Relaxed surfaces of Ta6Ga5 (P63/mmc)

Miller indices refer to the conventional cell with roughly a = 8.9 Å, c = 5.5 Å. A slab's termination, or an adsorbate's site, needn't be the most stable one. Unless it was free, the lattice is the bulk crystal's, which may come from another functional.

A (10-11) slab (20 Ga and 24 Ta atoms), relaxed in RPBE with the first 21 atoms held:
44
Lattice="9.0009 0 0 4.5004 9.5469 0 0 0 22.6376" pbc="T T F"
Ga 2.785 4.256 10.235
Ga 6.216 4.256 10.235
Ta 9.001 9.113 10.176
Ta 2.25 1.591 10.432
Ta 6.751 1.591 10.432
Ta 4.5 6.365 10.432
Ga 9.001 6.365 10.432
Ga 6.216 8.473 10.628
Ga 11.786 8.473 10.628
Ta 9.001 3.616 10.687
Ga 4.5 1.83 11.95
Ta 6.93 6.184 12.247
Ta 11.072 6.184 12.247
Ga 9.001 1.326 12.307
Ta 2.25 3.182 12.682
Ta 6.751 3.182 12.682
Ta 4.5 7.956 12.682
Ga 9.001 7.956 12.682
Ta 2.429 0.181 13.117
Ta 6.572 0.181 13.117
Ga 4.5 5.039 13.057
Ga 9.001 7.736 7.482
Ga 9.001 4.956 7.688
Ga 4.5 7.853 7.948
Ta 1.925 3.069 8.074
Ta 7.076 3.069 8.074
Ta 4.5 4.852 8.125
Ta 7.016 9.485 8.191
Ta 10.985 9.485 8.191
Ga 4.5 1.969 8.269
Ga 9.001 1.177 8.542
Ta 6.869 6.494 8.755
Ta 11.132 6.494 8.755
Ga 9.001 4.426 13.523
Ta 4.5 2.691 14.523
Ta 9.001 0.206 14.709
Ta 2.37 4.879 14.824
Ta 6.631 4.879 14.824
Ta 9.001 6.738 14.905
Ga 6.369 7.612 14.892
Ga 11.633 7.612 14.892
Ga 1.96 2.082 15.349
Ga 7.041 2.082 15.349
Ga 9.001 9.532 15.341

A (10-11) slab (20 Ga and 24 Ta atoms), relaxed in RPBE with the first 22 atoms held:
44
Lattice="9.0009 0 0 4.5004 9.5469 0 0 0 22.6376" pbc="T T F"
Ga 9.001 7.736 6.232
Ga 9.001 4.956 6.438
Ga 4.5 7.853 6.698
Ta 1.925 3.069 6.824
Ta 7.076 3.069 6.824
Ta 4.5 4.852 6.875
Ta 7.016 9.485 6.941
Ta 10.985 9.485 6.941
Ga 4.5 1.969 7.019
Ga 9.001 1.177 7.292
Ta 6.869 6.494 7.505
Ta 11.132 6.494 7.505
Ta 9.001 9.113 8.926
Ga 2.785 4.256 8.985
Ga 6.216 4.256 8.985
Ta 2.25 1.591 9.182
Ta 6.751 1.591 9.182
Ta 4.5 6.365 9.182
Ga 9.001 6.365 9.182
Ta 9.001 3.616 9.437
Ga 6.216 8.473 9.378
Ga 11.786 8.473 9.378
Ga 9.001 1.143 10.732
Ga 4.5 1.894 10.667
Ta 6.91 6.121 10.931
Ta 11.091 6.121 10.931
Ga 4.5 4.855 11.545
Ga 9.001 7.915 11.477
Ta 1.985 3.113 11.552
Ta 7.016 3.113 11.552
Ta 4.5 7.768 11.637
Ta 2.411 0.15 11.788
Ta 6.59 0.15 11.788
Ta 9.001 5.485 12.709
Ta 4.5 2.679 13.228
Ta 9.001 0.488 13.34
Ga 6.828 7.538 13.494
Ga 11.173 7.538 13.494
Ta 2.57 4.802 13.561
Ta 6.431 4.802 13.561
Ga 9.001 9.503 13.717
Ga 9.001 3.197 14.033
Ga 2.221 1.828 14.257
Ga 6.78 1.828 14.257

A (10-11) slab (20 Ga and 24 Ta atoms), relaxed in RPBE with the first 22 atoms held:
44
Lattice="9.0009 0 0 4.5004 9.5469 0 0 0 22.6376" pbc="T T F"
Ga 1.96 2.082 6.038
Ga 7.041 2.082 6.038
Ga 9.001 9.532 6.047
Ta 9.001 6.738 6.483
Ga 6.369 7.612 6.496
Ga 11.633 7.612 6.496
Ta 2.37 4.879 6.564
Ta 6.631 4.879 6.564
Ta 9.001 0.206 6.678
Ta 4.5 2.691 6.864
Ga 9.001 4.426 7.864
Ta 2.429 0.181 8.271
Ta 6.572 0.181 8.271
Ga 4.5 5.039 8.331
Ta 2.25 3.182 8.706
Ta 6.751 3.182 8.706
Ta 4.5 7.956 8.706
Ga 9.001 7.956 8.706
Ga 9.001 1.326 9.081
Ta 6.93 6.184 9.141
Ta 11.072 6.184 9.141
Ga 4.5 1.83 9.437
Ga 6.18 8.481 10.793
Ga 11.821 8.481 10.793
Ta 4.5 6.354 10.885
Ga 9.001 6.362 10.944
Ta 2.183 1.592 11.032
Ta 6.818 1.592 11.032
Ta 9.001 3.657 11.026
Ga 2.922 4.21 11.063
Ga 6.079 4.21 11.063
Ta 9.001 9.107 11.251
Ta 6.88 6.416 12.594
Ta 11.122 6.416 12.594
Ga 9.001 1.131 13.042
Ga 4.5 2.019 13.073
Ta 4.5 4.878 13.233
Ta 7.048 9.463 13.195
Ta 10.954 9.463 13.195
Ta 1.837 3.187 13.278
Ta 7.164 3.187 13.278
Ga 4.5 7.835 13.407
Ga 9.001 5.052 13.849
Ga 9.001 7.708 13.879

A (10-11) slab with H added as an adsorbate (20 Ga, 1 H and 24 Ta atoms), relaxed in RPBE with the first 22 atoms held:
45
Lattice="9.0009 0 0 4.5004 9.5469 0 0 0 22.6376" pbc="T T F"
Ga 1.96 2.082 6.038
Ga 7.041 2.082 6.038
Ga 9.001 9.532 6.047
Ta 9.001 6.738 6.483
Ga 6.369 7.612 6.496
Ga 11.633 7.612 6.496
Ta 2.37 4.879 6.564
Ta 6.631 4.879 6.564
Ta 9.001 0.206 6.678
Ta 4.5 2.691 6.864
Ga 9.001 4.426 7.864
Ta 2.429 0.181 8.271
Ta 6.572 0.181 8.271
Ga 4.5 5.039 8.331
Ta 2.25 3.182 8.706
Ta 6.751 3.182 8.706
Ta 4.5 7.956 8.706
Ga 9.001 7.956 8.706
Ga 9.001 1.326 9.081
Ta 6.93 6.184 9.141
Ta 11.072 6.184 9.141
Ga 4.5 1.83 9.437
Ga 6.159 8.5 10.776
Ga 11.789 8.453 10.817
Ta 9.109 3.664 10.947
Ta 4.515 6.347 10.884
Ta 2.196 1.592 11.004
Ta 6.825 1.588 11.024
Ga 2.988 4.184 11.033
Ga 8.983 6.371 10.955
Ga 6.19 4.236 11.116
Ta 8.96 9.12 11.25
Ta 11.11 6.316 12.585
Ta 6.848 6.52 12.616
Ga 9.044 1.167 12.852
Ga 4.434 2.054 12.883
Ta 6.487 0.009 13.231
Ta 4.511 4.875 13.243
Ta 7.017 9.445 13.198
Ta 1.834 3.268 13.263
Ta 7.072 3.023 13.379
Ga 4.439 7.825 13.417
Ga 8.885 5.017 13.799
Ga 9.045 7.725 13.863
H 6.708 1.495 14.506

A (10-11) slab with H added as an adsorbate (20 Ga, 1 H and 24 Ta atoms), relaxed in RPBE with the first 22 atoms held:
45
Lattice="9.0009 0 0 4.5004 9.5469 0 0 0 22.6376" pbc="T T F"
Ga 9.001 7.736 6.232
Ga 9.001 4.956 6.438
Ga 4.5 7.853 6.698
Ta 1.925 3.069 6.824
Ta 7.076 3.069 6.824
Ta 4.5 4.852 6.875
Ta 7.016 9.485 6.941
Ta 10.985 9.485 6.941
Ga 4.5 1.969 7.019
Ga 9.001 1.177 7.292
Ta 6.869 6.494 7.505
Ta 11.132 6.494 7.505
Ta 9.001 9.113 8.926
Ga 2.785 4.256 8.985
Ga 6.216 4.256 8.985
Ta 2.25 1.591 9.182
Ta 6.751 1.591 9.182
Ta 4.5 6.365 9.182
Ga 9.001 6.365 9.182
Ta 9.001 3.616 9.437
Ga 6.216 8.473 9.378
Ga 11.786 8.473 9.378
Ga 9.001 1.13 10.724
Ga 4.5 1.891 10.682
Ta 6.899 6.123 10.937
Ta 11.103 6.123 10.937
Ga 4.501 4.827 11.512
Ga 9.001 7.909 11.47
Ta 1.962 3.102 11.562
Ta 7.039 3.102 11.562
Ta 4.5 7.768 11.628
Ta 2.411 0.136 11.785
Ta 6.59 0.136 11.785
Ta 9.001 5.466 12.648
Ta 9.002 0.479 13.334
Ta 4.501 2.681 13.266
Ga 6.838 7.515 13.496
Ga 11.162 7.514 13.497
Ta 2.572 4.784 13.563
Ta 6.429 4.784 13.563
Ga 9.001 9.504 13.707
Ga 9 3.202 14.019
Ga 2.212 1.793 14.252
Ga 6.789 1.791 14.252
H 4.5 4.283 14.391

A (10-11) slab with H added as an adsorbate (20 Ga, 1 H and 24 Ta atoms), relaxed in RPBE with the first 22 atoms held:
45
Lattice="9.0009 0 0 4.5004 9.5469 0 0 0 22.6376" pbc="T T F"
Ga 1.96 2.082 6.038
Ga 7.041 2.082 6.038
Ga 9.001 9.532 6.047
Ta 9.001 6.738 6.483
Ga 6.369 7.612 6.496
Ga 11.633 7.612 6.496
Ta 2.37 4.879 6.564
Ta 6.631 4.879 6.564
Ta 9.001 0.206 6.678
Ta 4.5 2.691 6.864
Ga 9.001 4.426 7.864
Ta 2.429 0.181 8.271
Ta 6.572 0.181 8.271
Ga 4.5 5.039 8.331
Ta 2.25 3.182 8.706
Ta 6.751 3.182 8.706
Ta 4.5 7.956 8.706
Ga 9.001 7.956 8.706
Ga 9.001 1.326 9.081
Ta 6.93 6.184 9.141
Ta 11.072 6.184 9.141
Ga 4.5 1.83 9.437
Ga 6.196 8.471 10.788
Ga 11.83 8.501 10.791
Ta 4.496 6.359 10.888
Ga 8.997 6.366 10.942
Ta 2.188 1.587 11.034
Ta 6.811 1.606 11.041
Ta 8.987 3.664 11.034
Ga 6.062 4.207 11.05
Ga 2.893 4.218 11.051
Ta 9.011 9.107 11.256
Ta 6.889 6.397 12.635
Ta 11.13 6.436 12.582
Ga 9.003 1.141 13.01
Ga 4.499 2.004 13.143
Ta 4.439 4.843 13.197
Ta 7.048 9.442 13.193
Ta 10.956 9.487 13.201
Ta 1.855 3.177 13.284
Ta 7.191 3.231 13.295
Ga 4.497 7.842 13.395
Ga 9.085 5.064 13.839
H 6.291 4.994 13.949
Ga 9.021 7.715 13.884
